Relaxed point defects in InGa2AlO6 (C2/c)

Each is one defect in a periodic cell, named by the atoms that it adds and removes. Nearby atoms may have rearranged, and its site needn't be the most stable one. Unless it was free, the lattice is the bulk crystal's, which may come from another functional.

Co in place of one Ga atom (Al8CoGa15In8O48, atomic moments summing to 3.8 μB), loosely relaxed in r2SCAN:
80
Lattice="-8.6794 0 -5.2005 0.7479 -8.9923 -5.1963 -0.7479 -8.9923 5.1963" pbc="T T T"
O -7.372 -11.373 -7.397
O -7.313 -8.068 -7.079
O -7.158 -5.267 -7.104
Ga -5.471 -8.16 -6.741
Al -3.782 -11.001 -6.497
In -8.488 -9.843 -6.502
Al -8.492 -6.5 -6.494
Ga -2.082 -8.166 -6.255
Ga -6.787 -3.647 -6.261
Ga -6.811 -12.674 -6.242
O -4.967 -12.572 -5.922
O -5.104 -9.773 -5.866
O -4.898 -6.866 -5.596
O -7.747 -15.592 -4.834
O -3.042 -11.125 -4.797
O -7.741 -6.623 -4.802
O -7.573 -12.728 -4.533
O -7.687 -9.918 -4.481
O -2.825 -8.214 -4.533
O -2.969 -5.419 -4.472
O -7.535 -3.701 -4.537
O -7.692 -0.908 -4.472
Ga -5.847 -9.82 -4.142
In -4.175 -12.651 -3.898
In -8.86 -8.153 -3.909
In 0.56 -8.144 -3.899
Al -4.15 -6.989 -3.9
In -4.141 -3.652 -3.898
Ga -2.459 -9.83 -3.66
Ga -7.168 -5.316 -3.67
Co -7.186 -14.369 -3.639
O -5.478 -17.206 -3.267
O -5.311 -14.419 -3.312
O -0.767 -12.71 -3.267
O -0.617 -9.913 -3.324
O -5.482 -8.209 -3.266
O -5.328 -5.415 -3.329
O -5.283 -11.116 -2.995
O -0.547 -6.614 -2.998
O -5.272 -2.129 -2.999
O -3.397 -15.865 -2.203
O -8.123 -11.355 -2.208
O -3.404 -6.863 -2.204
O -7.922 -5.281 -1.953
O -3.348 -12.565 -1.876
O -3.203 -9.774 -1.938
O -8.066 -8.071 -1.877
O -3.356 -3.579 -1.867
O -3.193 -0.788 -1.932
Ga -1.508 -12.657 -1.544
Ga -6.222 -8.169 -1.543
Ga -1.515 -3.665 -1.531
Al 0.176 -15.492 -1.334
In -4.517 -14.336 -1.3
Al -4.525 -10.998 -1.301
In -4.539 -5.344 -1.3
Ga -2.829 -8.162 -1.065
O -0.986 -17.059 -0.725
O -1.14 -14.274 -0.673
O -5.697 -12.567 -0.727
O -5.858 -9.781 -0.667
O -0.987 -8.073 -0.733
O -1.14 -5.279 -0.665
O -0.941 -11.36 -0.399
O -5.653 -6.874 -0.4
O -0.942 -2.365 -0.393
O -3.776 -11.116 0.395
O -3.573 -8.21 0.658
O -3.728 -5.419 0.72
Ga -1.874 -14.311 1.057
Ga -6.597 -9.827 1.059
Ga -1.892 -5.327 1.053
Al -0.196 -11.493 1.299
Al -4.901 -6.989 1.297
Al -0.188 -2.493 1.301
Ga -3.205 -9.819 1.536
O -1.531 -12.699 1.938
O -1.364 -9.909 1.87
O -1.321 -6.635 2.182
In -0.567 -9.838 3.896

Co in place of one Ga atom (Al8CoGa15In8O48, charge +2, atomic moments summing to 3.9 μB), relaxed in r2SCAN:
80
Lattice="-8.6794 0 -5.2005 0.7479 -8.9923 -5.1963 -0.7479 -8.9923 5.1963" pbc="T T T"
O -7.366 -11.371 -7.402
O -7.172 -5.266 -7.174
O -7.317 -8.07 -7.072
Ga -5.472 -8.17 -6.749
Al -3.772 -10.989 -6.501
In -8.49 -9.84 -6.496
Ga -6.781 -12.674 -6.279
Ga -2.073 -8.156 -6.248
Ga -6.782 -3.639 -6.245
O -4.962 -12.568 -5.911
O -5.103 -9.778 -5.87
O -4.91 -6.858 -5.609
O -7.715 -15.542 -4.753
O -3.02 -11.11 -4.802
O -7.742 -6.613 -4.819
O -7.541 -12.732 -4.522
O -7.693 -9.934 -4.472
O -2.833 -8.206 -4.539
O -2.972 -5.423 -4.473
O -7.547 -3.711 -4.543
O -7.695 -0.909 -4.474
Ga -5.847 -9.826 -4.15
In -4.121 -12.644 -3.901
In -8.845 -8.159 -3.905
In 0.553 -8.167 -3.878
Al -4.157 -6.99 -3.899
In -4.141 -3.665 -3.895
Ga -2.455 -9.808 -3.653
Ga -7.166 -5.32 -3.665
Co -7.165 -14.279 -3.641
O -5.477 -17.204 -3.272
O -5.357 -14.406 -3.328
O -0.772 -12.718 -3.27
O -0.618 -9.928 -3.316
O -5.493 -8.211 -3.278
O -5.332 -5.419 -3.328
O -5.283 -11.138 -3.009
O -0.565 -6.638 -3.005
O -5.272 -2.126 -3.007
O -3.401 -15.854 -2.208
O -8.123 -11.359 -2.2
O -3.413 -6.871 -2.199
O -3.346 -12.574 -1.874
O -3.205 -9.782 -1.938
O -8.07 -8.05 -1.856
O -7.924 -5.288 -1.943
O -3.361 -3.572 -1.866
O -3.187 -0.775 -1.931
Ga -6.217 -8.17 -1.552
Ga -1.506 -12.675 -1.548
Ga -1.523 -3.672 -1.538
Al 0.172 -15.493 -1.335
In -4.508 -14.329 -1.293
Al -4.525 -10.998 -1.305
Al 0.14 -6.537 -1.299
In -4.539 -5.346 -1.3
Ga -2.832 -8.172 -1.063
O -0.97 -17.027 -0.702
O -1.11 -14.276 -0.656
O -5.698 -12.576 -0.729
O -5.858 -9.786 -0.678
O -0.991 -8.08 -0.723
O -1.146 -5.287 -0.674
O -0.916 -11.39 -0.396
O -5.668 -6.87 -0.398
O -0.945 -2.365 -0.402
O -3.776 -11.119 0.401
O -3.576 -8.218 0.655
O -3.742 -5.427 0.728
Ga -6.599 -9.817 1.044
Ga -1.896 -5.333 1.044
Ga -1.882 -14.319 1.06
Al -0.231 -11.459 1.323
Al -4.89 -7.017 1.282
Al -0.201 -2.497 1.299
Ga -3.204 -9.814 1.544
O -1.52 -12.708 1.94
O -1.362 -9.912 1.877
O -1.322 -6.641 2.177
In -0.568 -9.821 3.905

Co in place of one Ga atom (Al8CoGa15In8O48, charge -2, atomic moments summing to 3.6 μB), loosely relaxed in r2SCAN:
80
Lattice="-8.6794 0 -5.2005 0.7479 -8.9923 -5.1963 -0.7479 -8.9923 5.1963" pbc="T T T"
In -8.093 -8.124 -9.104
O -7.37 -11.361 -7.407
O -7.313 -8.072 -7.065
O -7.207 -5.28 -7.048
Ga -5.474 -8.148 -6.747
Al -3.791 -11.009 -6.496
Al -8.48 -6.485 -6.49
Ga -6.801 -3.678 -6.274
Ga -6.818 -12.666 -6.246
Ga -2.09 -8.182 -6.247
O -4.962 -12.564 -5.938
O -5.105 -9.771 -5.871
O -4.894 -6.871 -5.587
O -7.763 -15.663 -4.868
O -3.048 -11.138 -4.796
O -7.751 -6.635 -4.783
O -7.57 -12.642 -4.574
O -7.692 -9.896 -4.48
O -2.841 -8.228 -4.526
O -2.953 -5.431 -4.472
O -7.539 -3.703 -4.528
O -7.686 -0.937 -4.473
Ga -5.854 -9.818 -4.147
In -4.198 -12.664 -3.897
Al -8.854 -11.489 -3.915
Al -4.146 -6.991 -3.898
In -4.138 -3.662 -3.904
Al -8.859 -2.487 -3.902
Co -7.158 -14.331 -3.662
Ga -2.459 -9.842 -3.657
Ga -7.169 -5.321 -3.667
O -5.464 -17.217 -3.266
O -5.242 -14.435 -3.296
O -0.761 -12.697 -3.261
O -0.616 -9.91 -3.336
O -5.473 -8.21 -3.264
O -5.325 -5.425 -3.334
O -5.283 -11.106 -2.995
O -0.581 -6.636 -2.978
O -5.274 -2.138 -3
O -3.383 -15.878 -2.194
O -8.122 -11.354 -2.209
O -3.402 -6.864 -2.206
O -7.917 -5.281 -1.952
O -3.349 -12.545 -1.872
O -3.209 -9.772 -1.934
O -8.061 -8.086 -1.901
O -3.349 -3.576 -1.873
O -3.212 -0.8 -1.929
Ga -1.511 -12.642 -1.537
Ga -6.228 -8.157 -1.542
Ga -1.504 -3.669 -1.545
Al 0.185 -15.499 -1.306
In -4.518 -14.338 -1.301
Al -4.533 -10.998 -1.303
In 0.189 -9.832 -1.309
In -4.531 -5.34 -1.301
Ga -2.832 -8.16 -1.061
O -1.006 -17.085 -0.742
O -1.144 -14.264 -0.685
O -5.702 -12.552 -0.728
O -5.851 -9.771 -0.669
O -0.996 -8.068 -0.727
O -1.148 -5.278 -0.66
O -0.972 -11.325 -0.4
O -5.638 -6.872 -0.398
O -0.945 -2.373 -0.392
O -3.785 -11.112 0.393
O -3.574 -8.207 0.668
O -3.706 -5.424 0.713
Ga -1.842 -14.324 1.057
Ga -6.596 -9.833 1.054
Ga -1.881 -5.319 1.065
In -0.208 -8.152 1.294
Al -4.904 -6.97 1.311
Ga -3.212 -9.821 1.542
O -1.523 -12.696 1.923
O -1.375 -9.916 1.873
O -1.32 -6.623 2.203
In -0.564 -9.84 3.898

Co in place of one Ga atom (Al8CoGa15In8O48, charge -1, atomic moments summing to 2.9 μB), loosely relaxed in r2SCAN:
80
Lattice="-8.6794 0 -5.2005 0.7479 -8.9923 -5.1963 -0.7479 -8.9923 5.1963" pbc="T T T"
In -8.092 -8.121 -9.109
O -7.371 -11.362 -7.406
O -7.316 -8.079 -7.069
O -7.199 -5.284 -7.05
Ga -5.476 -8.147 -6.745
Al -3.791 -11.009 -6.495
In -8.487 -9.836 -6.506
Al -8.478 -6.483 -6.491
Ga -6.799 -3.681 -6.276
Ga -6.817 -12.67 -6.247
Ga -2.089 -8.184 -6.249
O -4.961 -12.572 -5.934
O -5.107 -9.769 -5.868
O -4.891 -6.871 -5.589
O -7.768 -15.66 -4.869
O -3.05 -11.135 -4.793
O -7.75 -6.635 -4.782
O -7.573 -12.645 -4.579
O -7.692 -9.889 -4.481
O -2.835 -8.226 -4.528
O -2.953 -5.421 -4.474
O -7.534 -3.701 -4.53
O -7.689 -0.929 -4.473
Ga -5.855 -9.815 -4.145
In -4.196 -12.662 -3.894
Al -8.856 -11.489 -3.916
Al -4.146 -6.99 -3.898
In -4.137 -3.66 -3.903
Al -8.86 -2.489 -3.902
Co -7.155 -14.329 -3.664
Ga -2.457 -9.839 -3.658
Ga -7.167 -5.318 -3.672
O -5.467 -17.218 -3.262
O -5.238 -14.428 -3.294
O -0.764 -12.698 -3.258
O -0.615 -9.903 -3.332
O -5.475 -8.209 -3.261
O -5.323 -5.416 -3.333
O -5.283 -11.106 -2.996
O -0.581 -6.634 -2.98
O -5.274 -2.138 -3.001
O -3.385 -15.88 -2.193
O -8.123 -11.356 -2.208
O -3.405 -6.864 -2.204
O -7.914 -5.282 -1.957
O -3.349 -12.548 -1.873
O -3.206 -9.771 -1.937
O -8.061 -8.094 -1.902
O -3.35 -3.583 -1.875
O -3.207 -0.802 -1.933
Ga -1.512 -12.642 -1.535
Ga -6.231 -8.161 -1.539
Ga -1.505 -3.673 -1.541
Al 0.185 -15.5 -1.309
In -4.515 -14.338 -1.302
Al -4.531 -10.998 -1.302
In -4.534 -5.342 -1.301
Ga -2.829 -8.16 -1.063
O -1.007 -17.095 -0.742
O -1.152 -14.266 -0.685
O -5.7 -12.559 -0.726
O -5.855 -9.773 -0.664
O -0.993 -8.075 -0.725
O -1.151 -5.279 -0.656
O -0.974 -11.324 -0.403
O -5.639 -6.873 -0.401
O -0.945 -2.373 -0.394
O -3.786 -11.11 0.397
O -3.572 -8.208 0.663
O -3.707 -5.417 0.709
Ga -1.84 -14.321 1.058
Ga -6.599 -9.832 1.058
Ga -1.883 -5.319 1.067
In -0.203 -8.15 1.296
Al -4.906 -6.971 1.31
Ga -3.21 -9.819 1.541
O -1.529 -12.694 1.926
O -1.373 -9.91 1.875
O -1.322 -6.626 2.2
In -0.563 -9.841 3.899

Co in place of one Ga atom (Al8CoGa15In8O48, charge +1, atomic moments summing to 4.7 μB), loosely relaxed in r2SCAN:
80
Lattice="-8.6794 0 -5.2005 0.7479 -8.9923 -5.1963 -0.7479 -8.9923 5.1963" pbc="T T T"
O -7.371 -11.37 -7.409
O -7.175 -5.264 -7.174
O -7.316 -8.069 -7.075
Ga -5.471 -8.164 -6.74
Al -3.774 -10.989 -6.501
In -8.486 -9.848 -6.496
Ga -6.78 -12.667 -6.292
Ga -2.077 -8.154 -6.256
Ga -6.785 -3.632 -6.248
O -4.963 -12.574 -5.912
O -5.109 -9.777 -5.866
O -4.909 -6.856 -5.604
O -7.721 -15.54 -4.761
O -3.024 -11.111 -4.81
O -7.745 -6.616 -4.821
O -7.535 -12.727 -4.527
O -7.69 -9.928 -4.47
O -2.827 -8.206 -4.54
O -2.972 -5.418 -4.467
O -7.543 -3.714 -4.543
O -7.692 -0.904 -4.473
Ga -5.843 -9.83 -4.141
In -4.122 -12.63 -3.905
In -8.848 -8.152 -3.905
In 0.55 -8.17 -3.878
Al -4.158 -6.989 -3.901
In -4.148 -3.651 -3.894
Ga -2.459 -9.818 -3.664
Ga -7.166 -5.327 -3.672
Co -7.166 -14.276 -3.644
O -5.481 -17.2 -3.27
O -5.358 -14.402 -3.329
O -0.773 -12.72 -3.268
O -0.621 -9.926 -3.316
O -5.493 -8.212 -3.273
O -5.332 -5.416 -3.327
O -5.282 -11.137 -3
O -0.557 -6.634 -3.005
O -5.273 -2.126 -2.997
O -3.405 -15.855 -2.213
O -8.121 -11.359 -2.207
O -3.413 -6.873 -2.203
O -3.345 -12.581 -1.875
O -3.202 -9.785 -1.942
O -8.069 -8.054 -1.852
O -7.924 -5.289 -1.944
O -3.359 -3.577 -1.866
O -3.186 -0.775 -1.934
Ga -1.505 -12.669 -1.543
Ga -6.215 -8.171 -1.545
Ga -1.523 -3.663 -1.528
Al 0.168 -15.494 -1.342
In -4.506 -14.337 -1.288
Al -4.525 -11 -1.302
Al 0.146 -6.535 -1.294
In -4.534 -5.35 -1.302
Ga -2.833 -8.173 -1.072
O -0.972 -17.03 -0.701
O -1.114 -14.277 -0.653
O -5.7 -12.583 -0.733
O -5.858 -9.786 -0.67
O -0.992 -8.084 -0.728
O -1.151 -5.288 -0.675
O -0.911 -11.391 -0.39
O -5.672 -6.867 -0.393
O -0.938 -2.364 -0.397
O -3.771 -11.126 0.392
O -3.575 -8.22 0.65
O -3.743 -5.425 0.73
Ga -1.895 -5.335 1.047
Ga -1.885 -14.316 1.066
Ga -6.595 -9.825 1.058
Al -0.228 -11.456 1.322
Al -4.887 -7.018 1.283
Al -0.202 -2.498 1.296
Ga -3.208 -9.824 1.534
O -1.516 -12.708 1.946
O -1.364 -9.907 1.876
O -1.323 -6.64 2.178
In -0.568 -9.831 3.904

One interstitial H atom (Al8Ga16HIn8O48, charge +1), loosely relaxed in r2SCAN:
81
Lattice="-8.6794 0 -5.2005 0.7479 -8.9923 -5.1963 -0.7479 -8.9923 5.1963" pbc="T T T"
In -8.091 -8.171 -9.09
O -7.394 -11.367 -7.406
O -7.312 -8.072 -7.078
O -7.167 -5.247 -7.085
Ga -5.476 -8.184 -6.718
Al -3.772 -11.008 -6.489
Al -8.492 -6.493 -6.497
Ga -6.819 -12.656 -6.267
Ga -2.07 -8.158 -6.233
Ga -6.8 -3.617 -6.229
O -4.986 -12.593 -5.903
O -5.106 -9.801 -5.865
O -4.901 -6.884 -5.586
H -6.459 -15.758 -5.149
O -7.512 -15.605 -4.838
O -3.032 -11.134 -4.795
O -7.754 -6.62 -4.806
O -7.577 -12.697 -4.541
O -7.696 -9.922 -4.482
O -2.808 -8.209 -4.51
O -7.552 -3.7 -4.521
O -7.682 -0.907 -4.487
O -2.973 -5.437 -4.449
Ga -5.852 -9.877 -4.152
In -4.138 -12.658 -3.889
In -8.858 -8.154 -3.923
Al -4.162 -7.007 -3.895
In -4.147 -3.665 -3.883
Ga -2.459 -9.836 -3.657
Ga -7.179 -5.32 -3.674
Ga -7.183 -14.213 -3.574
O -5.487 -17.215 -3.253
O -5.344 -14.416 -3.309
O -0.795 -12.729 -3.277
O -0.615 -9.919 -3.331
O -5.484 -8.25 -3.293
O -5.345 -5.431 -3.32
O -5.284 -11.154 -2.985
O -0.449 -6.586 -3.049
O -5.271 -2.139 -2.984
O -3.398 -15.859 -2.182
O -8.121 -11.346 -2.211
O -3.494 -6.898 -2.159
O -3.35 -12.601 -1.861
O -3.2 -9.8 -1.933
O -8.067 -8.07 -1.88
O -7.931 -5.284 -1.947
O -3.373 -3.592 -1.852
O -3.183 -0.779 -1.917
Ga -6.214 -8.248 -1.597
Ga -1.506 -12.671 -1.54
Ga -1.53 -3.665 -1.53
Al 0.158 -15.49 -1.365
In -4.545 -14.344 -1.277
Al -4.517 -11.028 -1.289
In 0.171 -9.84 -1.301
In -4.598 -5.355 -1.294
Ga -2.839 -8.189 -1.057
O -1.001 -8.063 -0.753
O -0.956 -17.014 -0.696
O -5.705 -12.574 -0.71
O -5.848 -9.803 -0.661
O -1.162 -5.292 -0.683
O -1.082 -14.274 -0.641
O -0.958 -11.361 -0.402
O -5.868 -6.89 -0.352
O -0.945 -2.366 -0.397
O -3.775 -11.133 0.409
O -3.634 -8.223 0.645
O -3.773 -5.471 0.703
Ga -1.918 -5.345 1.031
Ga -1.889 -14.295 1.058
Ga -6.59 -9.844 1.068
Al -0.216 -11.464 1.297
Al -4.902 -7.009 1.337
Al -0.212 -2.501 1.299
Ga -3.219 -9.823 1.542
O -1.535 -12.69 1.941
O -1.373 -9.893 1.866
O -1.341 -6.644 2.169
In -0.583 -9.838 3.889

One interstitial H atom (Al8Ga16HIn8O48, charge -1), loosely relaxed in r2SCAN:
81
Lattice="-8.6794 0 -5.2005 0.7479 -8.9923 -5.1963 -0.7479 -8.9923 5.1963" pbc="T T T"
In -8.071 -8.146 -9.071
O -7.411 -11.412 -7.362
O -7.346 -5.153 -7.095
O -7.425 -8.184 -6.998
Ga -5.518 -8.039 -6.864
Al -3.805 -10.96 -6.53
Ga -2.101 -8.158 -6.271
Ga -6.823 -12.696 -6.197
Ga -6.819 -3.623 -6.234
O -4.971 -12.541 -5.933
O -5.099 -9.692 -5.936
O -4.883 -6.852 -5.581
O -7.778 -15.615 -4.854
O -3.029 -11.086 -4.84
O -7.756 -6.614 -4.791
O -7.548 -12.792 -4.47
O -7.683 -9.949 -4.474
O -2.823 -8.195 -4.537
O -2.962 -5.401 -4.488
O -7.534 -3.694 -4.499
O -7.669 -0.926 -4.466
Ga -5.83 -9.788 -4.214
In -4.115 -12.607 -3.924
Al -8.84 -11.522 -3.876
In -8.848 -8.168 -3.909
Al -4.155 -6.976 -3.913
In -4.116 -3.656 -3.915
Al -8.868 -2.501 -3.878
Ga -2.45 -9.806 -3.682
Ga -7.168 -5.317 -3.657
Ga -7.132 -14.45 -3.55
O -5.23 -14.309 -3.384
O -5.258 -17.349 -3.296
O -0.79 -12.722 -3.263
O -0.616 -9.933 -3.34
O -5.487 -8.196 -3.28
O -5.328 -5.406 -3.332
O -5.245 -11.07 -3.045
O -0.573 -6.643 -2.993
O -5.287 -2.18 -3.018
H -6.726 -15.78 -2.66
O -3.379 -15.833 -2.213
O -8.111 -11.315 -2.19
O -3.413 -6.846 -2.22
O -3.351 -12.543 -1.874
O -3.176 -9.761 -1.95
O -8.069 -8.086 -1.886
O -7.918 -5.29 -1.94
O -3.351 -3.578 -1.876
O -3.165 -0.797 -1.942
Ga -6.229 -8.167 -1.558
Ga -1.518 -12.676 -1.533
Ga -1.512 -3.684 -1.53
Al 0.171 -15.506 -1.309
In -4.55 -14.329 -1.329
Al -4.526 -10.985 -1.336
In 0.129 -9.875 -1.287
Al 0.161 -6.502 -1.283
In -4.55 -5.322 -1.307
Ga -2.835 -8.136 -1.081
O -1.008 -17.082 -0.715
O -1.162 -14.289 -0.679
O -5.713 -12.555 -0.744
O -5.857 -9.789 -0.717
O -1.02 -8.066 -0.703
O -1.177 -5.301 -0.66
O -0.945 -11.402 -0.365
O -5.646 -6.873 -0.415
O -0.919 -2.4 -0.386
O -3.799 -11.084 0.377
O -3.536 -8.183 0.645
O -3.704 -5.42 0.691
Ga -6.56 -9.867 1.021
Ga -1.866 -14.325 1.063
Ga -1.885 -5.353 1.064
Al -4.87 -6.988 1.277
Ga -3.204 -9.798 1.52
O -1.541 -12.699 1.936
O -1.365 -9.914 1.865
O -1.313 -6.648 2.201
In -0.6 -9.831 3.907

One interstitial Ag atom (AgAl8Ga16In8O48, charge +1), loosely relaxed in r2SCAN:
81
Lattice="-8.6794 0 -5.2005 0.7479 -8.9923 -5.1963 -0.7479 -8.9923 5.1963" pbc="T T T"
O -7.323 -11.396 -7.416
O -7.371 -8.058 -7.119
O -7.179 -5.321 -7.143
Ga -5.544 -8.038 -6.765
Al -8.465 -15.561 -6.523
Al -3.981 -10.847 -6.549
In -8.446 -9.872 -6.52
Ga -6.797 -12.724 -6.292
Ga -2.067 -8.156 -6.289
Ga -6.731 -3.718 -6.289
O -4.943 -12.535 -5.953
O -5.358 -9.711 -6.008
O -4.912 -6.805 -5.598
O -7.759 -15.678 -4.819
O -7.729 -6.681 -4.814
O -3.557 -10.666 -4.735
O -7.48 -12.756 -4.552
Ag -1.966 -11.965 -4.637
O -2.77 -8.056 -4.552
O -7.678 -9.968 -4.476
O -2.971 -5.376 -4.466
O -7.415 -3.78 -4.543
O -7.69 -0.96 -4.47
Ga -5.807 -9.818 -4.177
In -4.444 -12.638 -3.863
Al -8.82 -11.52 -3.932
In -8.824 -8.228 -3.913
In 0.507 -8.192 -3.924
Al -4.15 -6.924 -3.9
In -4.14 -3.637 -3.881
Al -8.659 -2.57 -3.92
Ga -7.217 -14.387 -3.672
Ga -7.121 -5.405 -3.674
Ga -2.536 -9.591 -3.563
O -5.499 -17.169 -3.266
O -5.371 -14.451 -3.307
O -0.685 -9.933 -3.335
O -5.433 -8.208 -3.294
O -5.293 -5.417 -3.298
O -0.574 -12.875 -3.224
O -0.586 -6.653 -3.012
O -5.299 -2.119 -3.04
O -5.41 -11.101 -2.913
O -3.394 -15.847 -2.213
O -8.115 -11.434 -2.219
O -3.381 -6.869 -2.19
O -7.889 -5.345 -1.957
O -3.322 -12.546 -1.939
O -3.256 -9.731 -1.88
O -8.017 -8.109 -1.889
O -3.267 -3.581 -1.853
O -3.251 -0.787 -1.915
Ga -6.172 -8.154 -1.561
Ga -1.382 -3.783 -1.649
Ga -1.49 -12.701 -1.549
In -4.465 -14.32 -1.294
Al -4.544 -10.982 -1.273
In -9.169 -9.868 -1.33
Al 0.184 -6.565 -1.315
In -4.474 -5.328 -1.288
Ga -2.837 -8.139 -0.999
O -0.976 -17.142 -0.755
O -1.141 -14.339 -0.713
O -5.655 -12.576 -0.732
O -0.989 -8.118 -0.721
O -1.131 -5.359 -0.672
O -5.851 -9.751 -0.647
O -0.883 -11.41 -0.433
O -5.628 -6.848 -0.408
O -0.783 -2.495 -0.435
O -3.763 -11.12 0.404
O -3.574 -8.204 0.711
O -3.725 -5.411 0.751
Ga -1.878 -14.383 1.005
Ga -6.599 -9.776 1.05
Ga -1.861 -5.496 1.058
Al -4.918 -6.99 1.303
Ga -3.199 -9.836 1.563
O -1.45 -12.772 1.846
O -1.362 -9.97 1.881
O -1.308 -6.756 2.205

One interstitial Ag atom (AgAl8Ga16In8O48, charge +3), loosely relaxed in r2SCAN:
81
Lattice="-8.6794 0 -5.2005 0.7479 -8.9923 -5.1963 -0.7479 -8.9923 5.1963" pbc="T T T"
O -7.353 -11.378 -7.387
O -7.357 -8.127 -7.062
O -7.186 -5.351 -7.131
Ga -5.522 -8.083 -6.728
Al -3.85 -10.916 -6.592
Al -8.482 -15.61 -6.491
Ga -6.831 -12.717 -6.266
Ga -2.072 -8.138 -6.323
Ga -6.702 -3.757 -6.302
O -4.976 -12.519 -5.975
O -5.137 -9.714 -5.885
O -4.957 -6.756 -5.622
O -7.743 -15.729 -4.807
O -3.251 -10.829 -4.8
O -7.772 -6.675 -4.779
O -2.864 -8.025 -4.615
O -7.379 -3.786 -4.562
O -7.433 -12.758 -4.482
O -7.701 -9.985 -4.476
O -2.983 -5.342 -4.496
O -7.708 -0.998 -4.482
Ga -5.884 -9.715 -4.164
Ag -1.879 -12 -4.125
Ga -1.163 -5.434 -4.108
In -4.641 -12.634 -3.919
Al -8.847 -11.545 -3.877
In -8.825 -8.246 -3.883
In 0.528 -8.222 -3.879
Al -4.206 -6.869 -3.921
In -4.134 -3.605 -3.924
Al -8.53 -2.579 -3.908
Ga -7.244 -14.441 -3.656
Ga -7.127 -5.412 -3.659
Ga -2.583 -9.469 -3.574
O -5.535 -17.184 -3.258
O -5.384 -14.478 -3.314
O -0.765 -9.918 -3.301
O -5.504 -8.124 -3.278
O -5.303 -5.37 -3.31
O -0.5 -12.999 -3.181
O -5.304 -2.116 -3.053
O -5.334 -10.99 -2.97
O -0.593 -6.717 -2.976
O -3.392 -15.824 -2.253
O -3.385 -6.808 -2.225
O -3.203 -12.503 -2.125
O -8.192 -11.444 -2.137
O -7.95 -5.328 -1.955
O -3.226 -0.756 -1.974
O -3.276 -9.655 -1.896
O -8.06 -8.128 -1.852
O -3.323 -3.502 -1.843
Ga -1.477 -3.79 -1.6
Ga -6.22 -8.106 -1.533
Ga -1.472 -12.799 -1.434
In -4.448 -14.315 -1.327
Al -4.557 -10.885 -1.297
In 0.119 -9.884 -1.303
Al 0.184 -6.589 -1.288
In -4.479 -5.287 -1.291
Ga -2.846 -8.064 -1.02
O -5.602 -12.547 -0.834
O -1.003 -17.17 -0.7
O -5.862 -9.712 -0.653
O -1.009 -8.115 -0.685
O -1.158 -5.376 -0.67
O -1.156 -14.415 -0.635
O -0.876 -11.475 -0.383
O -5.632 -6.8 -0.396
O -0.987 -2.531 -0.263
O -3.753 -11.095 0.346
O -3.582 -8.146 0.692
O -3.685 -5.207 0.723
Ga -6.605 -9.781 1.04
Ga -1.881 -5.64 1.027
Al -4.984 -7.018 1.312
Ga -3.193 -9.805 1.511
O -1.478 -12.803 1.916
O -1.37 -9.999 1.888
O -1.36 -6.822 2.25
In -0.6 -9.883 3.899

One interstitial Ag atom (AgAl8Ga16In8O48, charge -1), loosely relaxed in r2SCAN:
81
Lattice="-8.6794 0 -5.2005 0.7479 -8.9923 -5.1963 -0.7479 -8.9923 5.1963" pbc="T T T"
In -8.105 -8.13 -9.169
O -7.369 -11.302 -7.436
O -7.141 -5.25 -7.175
O -7.326 -8.077 -7.142
Ga -5.522 -8.193 -6.745
Al -8.46 -6.493 -6.574
Al -8.123 -15.238 -6.492
Al -3.774 -11.037 -6.509
Ga -6.839 -3.649 -6.251
Ga -6.69 -12.469 -6.237
Ga -2.239 -8.296 -6.161
O -4.865 -12.482 -5.882
O -5.102 -9.795 -5.879
O -4.886 -6.919 -5.617
O -7.579 -6.63 -4.951
O -7.693 -15.57 -4.78
O -2.989 -11.09 -4.815
O -7.494 -12.649 -4.549
O -7.647 -9.948 -4.516
O -2.917 -8.248 -4.454
O -2.953 -5.456 -4.524
O -7.58 -3.701 -4.529
O -7.702 -0.929 -4.537
Ga -5.811 -9.871 -4.144
In -8.659 -8.12 -3.968
In -4.03 -12.653 -3.89
Al -4.207 -6.991 -3.891
In -4.172 -3.704 -3.915
Ga -7.13 -14.248 -3.669
Ga -2.446 -9.846 -3.614
Ga -7.265 -5.329 -3.649
O -5.291 -14.425 -3.357
O -0.605 -9.869 -3.358
O -5.341 -5.449 -3.385
O -5.548 -17.247 -3.285
O -0.876 -12.494 -3.335
O -5.515 -8.244 -3.265
O -0.549 -6.624 -3.054
O -5.231 -11.164 -3.009
O -5.31 -2.185 -3.011
O -3.502 -15.943 -2.18
O -8.102 -11.344 -2.219
O -3.456 -6.86 -2.199
O -3.277 -0.835 -1.97
O -3.198 -9.805 -1.905
O -3.341 -3.599 -1.911
O -3.343 -12.617 -1.849
O -8.037 -7.963 -1.809
O -7.449 -5.181 -1.723
Ga -1.485 -3.627 -1.659
Ga -1.489 -12.653 -1.576
Ga -6.202 -8.204 -1.522
In -4.585 -14.342 -1.303
Al -4.536 -11.037 -1.3
In 0.135 -9.808 -1.33
In -4.609 -5.341 -1.317
Ga -2.836 -8.152 -1.072
O -0.995 -8.037 -0.817
O -1.06 -5.223 -0.775
O -1.135 -17.178 -0.683
O -1.023 -14.277 -0.747
O -5.734 -12.585 -0.746
O -5.866 -9.828 -0.678
O -0.936 -2.363 -0.465
O -0.916 -11.373 -0.435
O -5.664 -6.882 -0.392
O -3.794 -11.192 0.377
O -3.736 -8.314 0.594
O -3.649 -5.409 0.695
Ga -1.778 -5.113 0.925
Ga -1.855 -14.359 0.964
Ga -6.624 -9.884 1.043
Al -0.197 -2.41 1.247
Al -0.185 -11.492 1.276
Al -5.031 -7.04 1.29
Ga -3.211 -9.905 1.516
O -1.47 -12.767 1.843
O -1.396 -10.112 1.844
O -0.559 -5.882 2.113
Ag -2.241 -7.399 2.202
In -0.602 -9.793 3.812
